Relaxed structures from a DFT study of interstitial O in amorphous In-Ga oxide (In:Ga = 1:2)

They can include metastable forms and reference structures, such as a clean host or a free molecule. Learned potentials proposed many of the starting structures, and made any amorphous part.

A periodic cell (Ga48In24O109), relaxed in r2SCAN:
181
Lattice="13.1812 0 0 0 13.1812 0 0 0 13.1812" pbc="T T T"
O 5.896 10.754 0.024
Ga 4.082 3.084 0.184
O 8.05 8.641 0.193
In 1.286 8.677 0.16
In 3.729 10.813 0.189
Ga 8.195 0.572 0.25
O 1.626 1.875 0.535
O 2.945 4.464 0.576
O 7.969 5.353 0.637
O 8.516 12.081 0.93
In 11.923 6.527 0.982
O 5.261 7.29 0.967
Ga 9.691 8.754 0.955
O 3.3 12.712 1.044
Ga 4.873 0.497 1.067
O 8.71 2.144 1.07
In 7.092 3.513 1.074
O 1.687 10.536 1.373
Ga 10.487 11.801 1.415
Ga 6.899 11.311 1.493
In 7.259 7.137 1.574
Ga 0.738 12.097 1.63
O 4.563 2.171 1.802
In 10.732 2.136 1.877
O 12.295 11.297 1.995
O 9.381 7.312 2.057
O 2.176 8.04 2.086
O 10.064 10.094 2.184
Ga 1.26 2.002 2.321
O 12.739 2.791 2.316
Ga 2.371 4.822 2.277
O 12.489 8.039 2.304
O 4.199 10.04 2.26
O 5.748 12.546 2.347
O 0.638 5.563 2.4
O 10.449 0.121 2.489
O 11.063 5.129 2.473
O 7.253 9.965 2.61
In 4.307 7.763 2.789
O 1.083 0.252 2.902
Ga 12.096 9.756 3.002
O 6.618 3.508 3.084
Ga 2.37 9.911 3.098
O 2.328 3.205 3.227
Ga 12.597 4.395 3.212
O 3.506 5.809 3.293
Ga 0.86 7.48 3.256
O 6.256 7.346 3.428
Ga 4.682 11.408 3.422
Ga 9.914 6.214 3.455
Ga 8.715 10.159 3.649
In 4.735 2.699 3.759
O 10.24 2.348 3.913
O 0.66 9.53 3.894
O 2.911 11.606 4.014
O 8.307 5.669 4.131
Ga 9.609 0.373 4.159
O 7.914 1.128 4.219
O 3.382 8.865 4.378
In 8.16 3.371 4.457
O 8.747 8.59 4.639
O 11.226 9.995 4.597
O 8.807 11.749 4.568
Ga 1.745 12.912 4.588
O 10.91 6.997 4.75
Ga 7.474 7.226 4.749
O 5.869 11.432 4.814
O 5.088 0.925 4.913
O 1.145 6.713 4.888
Ga 6.731 13.14 4.936
O 12.412 4.36 5.027
O 4.476 3.979 5.321
In 2.916 5.438 5.272
Ga 11.216 2.952 5.543
O 0.325 12.185 5.464
O 2.412 1.093 5.64
O 12.672 1.725 5.606
Ga 10.44 8.616 5.64
O 9.653 3.974 5.786
O 10.352 0.248 5.899
In 12.505 6.324 5.87
In 13.057 10.156 5.882
Ga 3.146 8.699 6.158
Ga 12.161 13.151 6.307
O 7.234 3.251 6.423
O 3.78 6.953 6.412
Ga 4.021 0.788 6.52
O 6.915 7.533 6.51
O 12.127 8.397 6.538
O 1.853 4.334 6.668
O 7.238 12.745 6.746
In 1.046 2.401 6.806
Ga 5.487 3.619 6.809
O 1.662 9.516 6.84
In 5.649 11.058 6.83
In 9.31 11.723 6.75
O 9.456 9.61 6.952
O 11.642 11.361 7.145
Ga 5.378 6.845 7.343
O 4.528 9.353 7.252
Ga 8.927 3.425 7.399
O 4.978 2.006 7.521
O 4.3 12.446 7.51
O 10.912 2.861 7.562
Ga 8.047 8.686 7.658
O 13.051 6.321 7.847
O 5.221 5.06 7.889
O 10.376 7.111 7.908
O 12.286 0.648 8.054
O 7.182 10.321 8.089
O 8.774 1.719 8.209
Ga 1.147 5.097 8.208
In 6.788 1.09 8.255
O 2.041 1.46 8.388
Ga 12.019 7.844 8.413
Ga 10.479 1.051 8.562
O 0.309 3.526 8.677
Ga 1.441 9.879 8.679
O 8.562 4.644 8.751
O 12.815 9.567 8.883
O 1.758 11.693 8.893
O 9.929 12.397 8.934
Ga 11.587 11.049 9
Ga 11.716 3.518 9.067
O 5.245 7.392 9.118
O 8.063 7.6 9.065
Ga 4.329 8.992 9.134
O 2.408 5.986 9.183
Ga 9.577 6.206 9.264
In 0.622 0.171 9.366
O 2.635 8.983 9.638
Ga 6.773 11.165 9.707
In 3.653 12.13 9.662
O 6.584 2.564 9.833
O 11.027 4.983 9.837
In 4.44 5.286 9.877
O 5.04 10.549 9.864
O 6.641 12.955 9.864
O 4.152 0.924 9.98
Ga 2.781 2.13 9.964
O 11.101 2.033 10.137
Ga 7.601 3.997 10.214
O 1.414 6.313 10.255
O 11.823 7.558 10.304
Ga 7.029 7.044 10.441
O 10.62 10.16 10.383
O 12.388 12.181 10.373
O 6.403 5.331 10.602
O 3.243 3.723 10.687
O 8.81 6.42 11.045
O 1.403 1.251 11.063
O 7.891 10.643 11.061
In 9.602 11.894 11.067
In 12.385 5.792 11.184
In 5.721 1.388 11.289
Ga 11.61 8.975 11.409
O 6.06 8.228 11.512
Ga 10.023 2.197 11.639
O 8.821 3.611 11.626
O 0.33 4.132 11.749
O 3.87 6.224 11.661
O 3.011 11.966 11.696
O 9.019 0.633 11.755
In 2.081 5.242 11.985
O 13.146 9.823 12.107
Ga 12.661 11.604 12.11
Ga 6.989 9.62 12.283
In 0.065 2.249 12.426
Ga 9.204 5.311 12.439
Ga 4.549 7.632 12.511
Ga 2.393 0.306 12.629
O 3.942 1.436 12.551
O 5.781 3.346 12.702
O 3.253 8.918 12.674
O 10.992 5.344 12.766
O 0.473 6.771 12.835
O 10.906 11.734 12.778
O 11.28 2.081 13.005
O 11.023 8.277 13.025
O 6.393 0.547 13.112
O 0.518 12.771 13.089

A periodic cell (Ga48In24O109), relaxed in HSE06:
181
Lattice="13.1812 0 0 0 13.1812 0 0 0 13.1812" pbc="T T T"
O 5.899 10.746 0.018
In 1.309 8.687 0.143
Ga 8.18 0.568 0.236
Ga 4.097 3.092 0.25
O 8.049 8.654 0.202
In 3.737 10.824 0.191
O 1.587 1.857 0.551
O 2.937 4.46 0.581
O 7.99 5.38 0.619
O 8.504 12.088 0.925
O 8.723 2.136 1.049
In 11.964 6.537 0.973
O 5.254 7.301 0.963
Ga 9.689 8.75 0.968
O 3.304 12.713 1.039
Ga 4.864 0.502 1.087
In 7.157 3.54 1.055
O 1.69 10.538 1.377
Ga 10.482 11.797 1.411
Ga 6.893 11.313 1.485
In 7.247 7.151 1.559
Ga 0.735 12.093 1.635
In 10.731 2.109 1.869
O 4.521 2.153 1.86
O 12.289 11.297 1.997
O 9.335 7.34 2.084
O 2.171 8.05 2.076
O 10.049 10.103 2.183
Ga 1.222 2.001 2.334
O 12.7 2.795 2.309
Ga 2.344 4.82 2.277
O 12.471 8.039 2.326
O 4.199 10.041 2.26
O 5.74 12.538 2.344
O 0.619 5.578 2.377
O 10.438 0.114 2.485
O 11.07 5.181 2.463
O 7.24 9.987 2.618
In 4.301 7.757 2.785
O 1.078 0.246 2.914
Ga 12.102 9.761 3.007
O 6.685 3.488 3.059
Ga 2.373 9.912 3.092
O 2.229 3.235 3.233
Ga 12.585 4.407 3.195
Ga 0.859 7.489 3.244
O 3.484 5.813 3.285
O 6.252 7.333 3.41
Ga 4.69 11.397 3.427
Ga 9.914 6.24 3.453
Ga 8.703 10.162 3.648
In 4.865 2.668 3.784
O 10.248 2.35 3.905
O 0.66 9.539 3.892
O 2.918 11.605 4.011
O 8.32 5.673 4.142
Ga 9.616 0.38 4.158
O 7.927 1.128 4.25
O 3.377 8.857 4.364
In 8.198 3.385 4.458
O 8.735 8.599 4.641
O 11.226 9.995 4.597
O 8.795 11.754 4.569
Ga 1.752 12.902 4.597
Ga 7.47 7.226 4.734
O 10.885 7.001 4.776
O 5.865 11.425 4.829
O 5.139 0.906 4.929
O 1.139 6.705 4.867
O 12.399 4.377 5.008
Ga 6.78 13.102 4.964
O 4.482 3.948 5.307
In 2.922 5.421 5.253
Ga 11.234 2.956 5.542
O 0.332 12.185 5.486
O 12.69 1.736 5.638
Ga 10.43 8.627 5.646
O 2.439 1.064 5.665
O 9.674 3.961 5.793
In 12.506 6.345 5.846
O 10.374 0.231 5.879
In 13.046 10.159 5.879
Ga 3.13 8.693 6.142
Ga 12.171 13.156 6.32
O 7.244 3.315 6.391
O 3.769 6.947 6.388
Ga 4.063 0.775 6.516
O 6.893 7.531 6.49
O 12.117 8.408 6.534
O 1.864 4.331 6.651
In 9.341 11.72 6.736
In 1.081 2.4 6.803
Ga 5.499 3.619 6.806
O 1.655 9.528 6.824
In 5.644 11.039 6.834
O 7.266 12.704 6.769
O 9.421 9.614 6.944
O 11.622 11.359 7.148
O 4.504 9.352 7.236
Ga 5.362 6.841 7.327
Ga 8.922 3.41 7.389
O 5.035 1.99 7.512
O 4.335 12.449 7.525
O 10.901 2.837 7.565
Ga 8.024 8.673 7.652
O 13.054 6.335 7.815
O 5.195 5.058 7.875
O 10.378 7.138 7.937
O 12.279 0.623 8.072
O 7.13 10.274 8.107
O 8.763 1.695 8.167
Ga 1.134 5.1 8.174
In 6.8 1.049 8.289
O 2.02 1.478 8.411
Ga 12.027 7.85 8.413
Ga 10.473 1.05 8.568
O 0.29 3.541 8.642
Ga 1.439 9.898 8.664
O 8.582 4.61 8.763
O 12.816 9.584 8.864
O 1.781 11.705 8.907
O 8.033 7.552 9.029
Ga 11.588 11.058 9.008
O 9.931 12.398 8.954
Ga 11.705 3.517 9.055
O 5.216 7.388 9.1
Ga 4.307 8.991 9.114
O 2.372 5.966 9.193
Ga 9.575 6.191 9.251
In 0.628 0.169 9.37
O 2.616 8.973 9.608
Ga 6.75 11.139 9.712
In 3.668 12.143 9.678
O 11.051 4.996 9.824
O 6.633 2.517 9.88
In 4.422 5.309 9.86
O 5.014 10.536 9.865
O 6.595 12.924 9.874
O 4.134 0.938 10.002
Ga 2.762 2.14 9.983
O 11.074 2.046 10.13
Ga 7.607 3.987 10.222
O 1.426 6.292 10.258
O 11.867 7.571 10.31
Ga 7.027 7.024 10.431
O 10.636 10.168 10.402
O 12.413 12.172 10.374
O 6.392 5.315 10.57
O 3.24 3.741 10.661
O 8.806 6.412 11.026
O 1.387 1.26 11.073
O 7.887 10.639 11.056
In 9.598 11.883 11.07
In 12.405 5.801 11.173
In 5.688 1.399 11.31
Ga 11.615 8.971 11.423
O 6.076 8.211 11.509
Ga 10.02 2.19 11.646
O 8.835 3.621 11.636
O 3.871 6.23 11.655
O 3.036 11.989 11.706
O 9.024 0.623 11.756
O 0.338 4.149 11.764
In 2.099 5.231 11.98
O 13.139 9.823 12.129
Ga 12.657 11.602 12.113
Ga 6.992 9.612 12.279
In 0.068 2.274 12.432
Ga 9.231 5.328 12.425
Ga 4.551 7.637 12.503
Ga 2.387 0.312 12.643
O 3.927 1.469 12.58
O 3.267 8.934 12.67
O 5.783 3.351 12.763
O 11.013 5.381 12.753
O 0.491 6.791 12.832
O 10.902 11.744 12.776
O 11.289 2.085 12.997
O 11.015 8.277 13.036
O 6.375 0.561 13.118
O 0.529 12.747 13.092

A periodic cell (Ga48In24O109, charge -1, net moment 1 μB), relaxed in r2SCAN:
181
Lattice="13.1812 0 0 0 13.1812 0 0 0 13.1812" pbc="T T T"
O 5.898 10.761 0.036
O 8.041 8.645 0.211
In 1.274 8.714 0.21
In 3.733 10.848 0.19
Ga 8.2 0.59 0.257
O 1.655 1.944 0.512
O 7.904 5.306 0.632
O 3.031 4.623 0.658
O 5.221 7.267 0.906
O 8.53 12.093 0.926
In 11.876 6.559 1.012
Ga 9.68 8.763 0.977
Ga 4.824 0.574 1.063
O 8.695 2.17 1.078
In 6.977 3.454 1.094
O 3.242 12.723 1.077
O 1.686 10.544 1.378
Ga 10.503 11.825 1.414
In 7.242 7.093 1.526
Ga 6.894 11.361 1.498
Ga 0.784 12.135 1.612
O 4.607 2.296 1.738
In 10.721 2.163 1.885
O 9.403 7.287 2.041
O 12.32 11.338 1.987
O 2.181 8.053 2.11
O 10.088 10.111 2.185
Ga 1.266 2.043 2.296
O 12.736 2.817 2.331
Ga 2.4 4.869 2.335
O 12.509 8.084 2.286
O 4.197 10.061 2.265
O 5.713 12.589 2.322
O 10.444 0.138 2.497
O 11.064 5.148 2.489
O 0.65 5.587 2.458
O 7.267 10.03 2.629
In 4.304 7.769 2.767
O 1.067 0.296 2.887
Ga 12.118 9.797 3.001
O 6.59 3.557 3.12
Ga 2.382 9.923 3.118
O 2.338 3.22 3.234
Ga 12.593 4.42 3.239
Ga 0.847 7.5 3.277
O 3.516 5.847 3.382
O 6.271 7.374 3.372
Ga 4.661 11.458 3.406
Ga 9.941 6.244 3.504
In 4.658 2.774 3.732
Ga 8.743 10.166 3.653
O 10.214 2.355 3.918
O 0.671 9.566 3.894
O 2.89 11.634 4.011
O 8.319 5.697 4.147
Ga 9.595 0.368 4.171
O 7.899 1.12 4.191
O 3.409 8.874 4.39
In 8.143 3.374 4.455
O 8.803 8.57 4.597
O 11.252 9.973 4.607
O 8.867 11.731 4.595
Ga 1.714 12.942 4.574
Ga 7.478 7.259 4.711
O 10.997 6.966 4.793
O 5.844 11.501 4.804
Ga 6.664 0.043 4.95
O 5.035 0.996 4.898
O 1.147 6.798 4.92
O 12.346 4.378 5.04
O 4.406 3.998 5.37
In 2.865 5.483 5.353
Ga 11.181 2.958 5.55
O 0.3 12.205 5.459
O 2.375 1.142 5.596
O 12.637 1.738 5.613
Ga 10.493 8.576 5.656
O 9.615 3.973 5.796
O 10.328 0.265 5.923
In 13.065 10.164 5.888
In 12.602 6.27 6.009
Ga 3.148 8.723 6.171
Ga 12.145 13.174 6.312
O 7.208 3.191 6.416
Ga 3.959 0.865 6.516
O 3.755 6.975 6.522
O 6.889 7.602 6.458
O 1.554 4.466 6.569
O 12.173 8.396 6.579
O 7.21 12.783 6.737
In 1.024 2.459 6.788
Ga 5.474 3.663 6.825
O 1.691 9.613 6.826
In 5.631 11.126 6.823
In 9.325 11.699 6.756
O 9.454 9.563 6.942
O 11.62 11.347 7.147
O 4.525 9.426 7.234
Ga 8.885 3.403 7.401
Ga 5.407 6.848 7.359
O 4.956 2.043 7.509
O 4.288 12.525 7.503
O 10.847 2.831 7.565
Ga 7.987 8.722 7.625
O 5.441 5.104 7.927
O 0.227 6.455 7.93
O 10.583 6.933 7.9
O 12.249 0.611 8.071
O 7.178 10.368 8.088
In 6.736 1.128 8.243
O 2.029 1.446 8.328
O 8.73 1.719 8.274
Ga 1.29 4.975 8.434
Ga 12.152 7.82 8.453
Ga 10.446 1.035 8.565
O 0.216 3.453 8.641
O 8.552 4.652 8.735
Ga 1.489 9.905 8.684
O 2.933 4.109 8.884
O 12.861 9.593 8.914
O 9.897 12.384 8.935
O 8.155 7.602 9.006
Ga 11.614 11.058 9.005
O 1.814 11.697 8.969
Ga 11.658 3.497 9.065
O 5.383 7.512 9.087
Ga 4.335 9.029 9.108
Ga 9.602 6.192 9.244
In 0.653 0.21 9.347
O 2.618 8.773 9.486
Ga 6.729 11.185 9.719
In 3.705 12.314 9.65
Ga 2.761 2.422 9.843
O 6.517 2.637 9.808
O 4.982 10.599 9.848
O 6.491 12.976 9.846
O 10.985 4.935 9.893
O 4.091 1.137 9.992
In 4.468 5.009 9.972
O 11.077 2.008 10.145
Ga 7.599 4.024 10.204
O 1.058 5.708 10.228
Ga 6.985 7.079 10.323
O 11.839 7.584 10.33
O 10.633 10.181 10.392
O 12.411 12.204 10.361
O 6.389 5.359 10.633
O 1.407 1.327 11.021
O 8.774 6.406 11.012
O 7.864 10.673 11.061
In 9.601 11.899 11.07
In 12.297 5.796 11.238
In 5.716 1.431 11.304
O 3.298 3.621 11.347
O 3.715 6.383 11.415
Ga 11.62 9.004 11.425
O 6.071 8.24 11.498
Ga 10.01 2.201 11.642
O 8.804 3.607 11.612
O 9.007 0.636 11.75
O 3.049 12.002 11.677
O 0.284 4.18 11.936
In 2.05 5.337 12.12
O 13.152 9.855 12.123
Ga 12.67 11.636 12.098
Ga 6.983 9.623 12.294
In 0.064 2.209 12.396
Ga 9.134 5.311 12.432
Ga 4.522 7.639 12.435
Ga 2.406 0.337 12.587
O 4.003 1.338 12.621
O 5.789 3.332 12.63
O 3.24 8.944 12.673
O 10.919 5.38 12.807
O 10.918 11.768 12.774
O 0.466 6.812 12.88
O 11.277 2.096 13.007
O 11.011 8.309 13.032
O 6.41 0.561 13.125
Ga 3.981 3.154 13.12
O 0.528 12.818 13.068

A periodic cell (Ga48In24O109, charge -1, net moment 1 μB), relaxed in HSE06:
181
Lattice="13.1812 0 0 0 13.1812 0 0 0 13.1812" pbc="T T T"
O 5.9 10.749 0.034
Ga 8.187 0.582 0.242
O 8.034 8.647 0.216
In 1.296 8.727 0.203
In 3.741 10.864 0.191
O 1.619 1.922 0.529
O 7.909 5.32 0.621
O 3.028 4.609 0.666
O 5.213 7.276 0.909
O 8.52 12.096 0.923
In 11.899 6.578 0.998
Ga 9.67 8.757 0.986
Ga 4.824 0.584 1.065
O 8.704 2.155 1.059
In 7.019 3.465 1.087
O 3.255 12.726 1.072
O 1.689 10.545 1.389
Ga 10.497 11.811 1.412
In 7.23 7.097 1.516
Ga 6.889 11.361 1.492
Ga 0.774 12.125 1.622
O 4.612 2.294 1.754
In 10.727 2.129 1.878
O 12.312 11.326 1.992
O 9.362 7.303 2.059
O 2.185 8.058 2.102
O 10.073 10.11 2.183
Ga 1.249 2.032 2.312
O 12.721 2.816 2.336
Ga 2.404 4.847 2.346
O 12.505 8.072 2.308
O 4.197 10.064 2.267
O 5.71 12.585 2.315
O 10.44 0.125 2.49
O 11.084 5.204 2.48
O 0.665 5.576 2.455
O 7.258 10.049 2.638
In 4.304 7.768 2.771
O 1.069 0.282 2.902
Ga 12.132 9.791 3.009
O 6.629 3.539 3.103
Ga 2.387 9.924 3.118
O 2.331 3.205 3.23
Ga 12.587 4.428 3.223
Ga 0.862 7.489 3.262
O 3.507 5.849 3.381
O 6.271 7.364 3.361
Ga 4.668 11.457 3.404
Ga 9.939 6.263 3.502
In 4.707 2.767 3.73
Ga 8.736 10.165 3.653
O 10.229 2.351 3.902
O 0.676 9.569 3.897
O 2.899 11.633 4.012
Ga 9.604 0.365 4.168
O 7.915 1.117 4.216
O 8.33 5.698 4.16
O 3.406 8.867 4.383
In 8.16 3.377 4.455
O 8.791 8.576 4.603
O 11.257 9.963 4.606
O 8.877 11.728 4.594
Ga 1.72 12.928 4.59
Ga 7.475 7.256 4.704
O 10.967 6.966 4.82
O 5.836 11.509 4.813
O 5.064 0.999 4.898
O 1.151 6.788 4.905
Ga 6.685 0.033 4.967
O 12.343 4.39 5.024
In 2.88 5.477 5.346
O 4.42 3.985 5.353
Ga 11.198 2.958 5.543
O 0.304 12.201 5.476
O 2.39 1.111 5.63
O 12.654 1.747 5.644
Ga 10.482 8.585 5.665
O 9.629 3.949 5.79
O 10.351 0.251 5.905
In 13.055 10.162 5.888
In 12.604 6.292 5.973
Ga 3.138 8.725 6.162
Ga 12.157 13.178 6.325
O 7.218 3.24 6.391
O 6.873 7.596 6.449
Ga 3.999 0.854 6.505
O 3.748 6.977 6.505
O 1.592 4.444 6.557
O 12.163 8.399 6.578
In 9.354 11.7 6.736
O 7.223 12.756 6.746
In 1.047 2.455 6.8
Ga 5.484 3.659 6.815
O 1.684 9.621 6.816
In 5.628 11.118 6.822
O 9.422 9.575 6.933
O 4.511 9.429 7.224
O 11.608 11.345 7.151
Ga 8.885 3.389 7.389
Ga 5.395 6.845 7.352
O 5.003 2.028 7.499
O 4.309 12.525 7.51
O 10.842 2.82 7.565
Ga 7.971 8.715 7.622
O 5.402 5.1 7.912
O 0.187 6.43 7.895
O 10.546 6.999 7.946
O 12.247 0.592 8.089
O 7.132 10.334 8.1
O 8.729 1.689 8.218
In 6.75 1.092 8.266
O 2.002 1.469 8.366
Ga 1.276 4.979 8.396
Ga 12.148 7.82 8.452
Ga 10.446 1.033 8.571
O 0.197 3.481 8.624
O 8.557 4.623 8.741
Ga 1.482 9.925 8.672
O 2.903 4.128 8.913
O 12.858 9.603 8.896
O 8.101 7.575 8.989
Ga 11.614 11.064 9.012
O 1.825 11.711 8.979
O 9.905 12.381 8.953
Ga 11.643 3.502 9.056
O 5.332 7.49 9.087
Ga 4.314 9.028 9.093
Ga 9.576 6.185 9.238
In 0.655 0.212 9.366
O 2.599 8.778 9.462
Ga 6.707 11.162 9.722
In 3.713 12.323 9.66
O 6.581 2.576 9.841
O 4.958 10.588 9.85
O 6.454 12.948 9.845
Ga 2.748 2.436 9.869
O 10.993 4.955 9.875
O 4.078 1.147 10.002
In 4.429 5.058 9.96
O 11.05 2.025 10.137
Ga 7.596 4.012 10.212
O 1.085 5.756 10.212
Ga 6.958 7.06 10.319
O 11.911 7.592 10.347
O 10.647 10.181 10.409
O 12.43 12.192 10.366
O 6.363 5.336 10.602
O 1.388 1.34 11.04
O 8.749 6.394 10.999
O 7.857 10.67 11.058
In 9.599 11.884 11.073
In 12.296 5.791 11.231
In 5.693 1.431 11.311
O 3.313 3.642 11.354
O 3.698 6.392 11.439
Ga 11.632 8.999 11.437
O 6.071 8.228 11.5
O 8.818 3.615 11.614
Ga 10.008 2.196 11.651
O 3.069 12.028 11.684
O 9.022 0.622 11.753
O 0.302 4.201 11.898
In 2.049 5.337 12.144
O 13.149 9.854 12.148
Ga 12.667 11.634 12.105
Ga 6.983 9.615 12.29
In 0.072 2.26 12.406
Ga 9.142 5.32 12.424
Ga 4.516 7.653 12.442
Ga 2.398 0.346 12.602
O 3.99 1.363 12.636
O 5.811 3.324 12.654
O 3.248 8.968 12.673
O 10.922 5.417 12.797
O 10.914 11.767 12.774
O 0.487 6.825 12.892
O 11.288 2.11 13.002
O 11.003 8.312 13.041
O 6.398 0.556 13.113
Ga 4.007 3.173 13.126
O 0.539 12.788 13.078

A periodic cell (Ga48In24O109, charge -2), relaxed in r2SCAN:
181
Lattice="13.1812 0 0 0 13.1812 0 0 0 13.1812" pbc="T T T"
O 5.914 10.755 0.046
O 8.048 8.637 0.208
In 1.302 8.742 0.175
In 3.752 10.861 0.196
Ga 8.196 0.581 0.254
O 1.673 1.897 0.529
O 3.054 4.624 0.63
O 7.908 5.308 0.634
In 11.949 6.542 0.944
O 5.227 7.278 0.928
O 8.532 12.089 0.935
Ga 9.687 8.749 0.979
Ga 4.841 0.578 1.058
O 8.682 2.155 1.089
In 6.977 3.457 1.096
O 3.27 12.724 1.089
O 1.694 10.55 1.374
Ga 10.501 11.811 1.415
In 7.242 7.094 1.541
Ga 6.903 11.348 1.513
Ga 0.766 12.123 1.617
O 4.649 2.301 1.733
In 10.72 2.142 1.874
O 12.313 11.314 1.988
O 9.365 7.306 2.067
O 2.187 8.068 2.114
O 10.083 10.103 2.19
Ga 1.273 2.024 2.303
O 12.74 2.79 2.321
Ga 2.419 4.855 2.304
O 12.478 8.043 2.323
O 4.201 10.065 2.27
O 5.731 12.589 2.331
O 11.075 5.158 2.44
O 0.671 5.579 2.444
O 10.451 0.123 2.501
O 7.278 10.016 2.642
In 4.302 7.761 2.787
O 1.062 0.279 2.897
Ga 12.11 9.77 3.004
O 6.593 3.569 3.125
Ga 2.381 9.918 3.115
O 2.353 3.21 3.219
Ga 12.595 4.412 3.189
Ga 0.849 7.481 3.256
O 3.509 5.834 3.385
O 6.267 7.358 3.395
Ga 4.657 11.465 3.406
Ga 9.963 6.242 3.481
In 4.662 2.771 3.729
Ga 8.76 10.153 3.665
O 10.221 2.349 3.908
O 0.666 9.575 3.891
O 2.892 11.635 4.018
O 8.338 5.691 4.136
Ga 9.598 0.364 4.169
O 7.903 1.122 4.197
In 8.153 3.383 4.448
O 3.413 8.885 4.397
O 8.804 8.564 4.621
O 11.237 9.958 4.608
O 8.862 11.732 4.593
Ga 1.718 12.942 4.586
Ga 7.492 7.244 4.719
O 10.991 6.944 4.803
O 5.841 11.496 4.805
Ga 6.667 0.036 4.944
O 5.037 0.988 4.894
O 1.161 6.81 4.911
O 12.354 4.364 4.988
O 4.382 3.974 5.377
In 2.848 5.466 5.363
Ga 11.196 2.956 5.535
O 0.305 12.202 5.468
O 2.377 1.149 5.601
O 12.659 1.745 5.631
Ga 10.492 8.555 5.678
O 9.63 3.973 5.783
O 10.344 0.262 5.912
In 13.056 10.158 5.885
In 12.621 6.243 5.976
Ga 3.14 8.72 6.173
Ga 12.159 -0.001 6.32
O 7.213 3.222 6.4
Ga 3.96 0.862 6.518
O 3.754 6.972 6.508
O 6.898 7.598 6.464
O 1.518 4.509 6.61
O 12.172 8.391 6.575
O 7.21 12.776 6.733
In 1.034 2.495 6.822
Ga 5.474 3.663 6.821
O 1.684 9.608 6.832
In 5.629 11.118 6.823
In 9.33 11.708 6.755
O 9.454 9.585 6.943
O 4.524 9.415 7.237
O 11.627 11.352 7.152
Ga 8.893 3.419 7.392
Ga 5.405 6.858 7.352
O 4.977 2.033 7.502
O 10.858 2.839 7.549
O 4.279 12.514 7.498
Ga 8.007 8.719 7.633
O 5.446 5.111 7.907
O 0.067 6.371 7.921
O 10.47 7.029 7.897
O 12.244 0.615 8.078
O 7.169 10.361 8.088
In 6.75 1.118 8.243
O 8.738 1.715 8.221
O 2.038 1.431 8.329
Ga 12.102 7.8 8.446
Ga 10.444 1.038 8.559
Ga 1.258 5.019 8.552
O 0.23 3.429 8.7
O 8.557 4.653 8.738
Ga 1.466 9.909 8.691
O 2.948 4.087 8.849
O 12.844 9.577 8.92
O 9.886 12.388 8.928
O 8.105 7.624 9.033
Ga 11.614 11.052 9.007
O 1.784 11.707 8.976
Ga 11.655 3.503 9.052
O 5.33 7.485 9.096
Ga 4.324 9.03 9.115
Ga 9.594 6.214 9.267
In 0.64 0.236 9.37
O 2.611 8.812 9.508
In 3.684 12.306 9.65
Ga 6.729 11.178 9.716
Ga 2.777 2.424 9.831
O 6.56 2.609 9.809
O 4.979 10.602 9.848
O 6.509 12.969 9.843
O 10.994 4.952 9.866
In 4.431 5.053 9.939
O 4.098 1.122 9.984
O 11.049 2.018 10.131
Ga 7.599 4.029 10.21
O 1.134 5.793 10.232
Ga 6.953 7.065 10.335
O 11.758 7.559 10.322
O 10.631 10.185 10.395
O 12.392 12.216 10.361
O 6.362 5.34 10.614
O 1.395 1.35 11.037
O 8.73 6.391 11.008
O 7.864 10.671 11.062
In 9.601 11.9 11.066
In 12.416 5.762 11.156
In 5.72 1.423 11.296
O 3.312 3.604 11.324
Ga 11.625 8.986 11.416
O 3.75 6.362 11.454
O 6.064 8.243 11.504
Ga 10.005 2.198 11.643
O 8.808 3.611 11.619
O 8.996 0.633 11.744
O 3.047 12.014 11.685
In 2.026 5.306 12.051
O 13.158 9.865 12.089
Ga 12.661 11.638 12.094
O 0.213 4.246 12.293
Ga 6.992 9.617 12.294
In 0.072 2.263 12.439
Ga 9.147 5.322 12.432
Ga 4.526 7.633 12.454
Ga 2.402 0.348 12.602
O 4.011 1.342 12.62
O 5.813 3.319 12.618
O 10.923 5.455 12.73
O 3.27 8.965 12.67
O 10.912 11.771 12.776
O 0.491 6.885 12.876
O 11.262 2.046 13.007
O 6.41 0.537 13.112
Ga 3.998 3.167 13.093
O 11.039 8.348 13.054
O 0.527 12.8 13.075
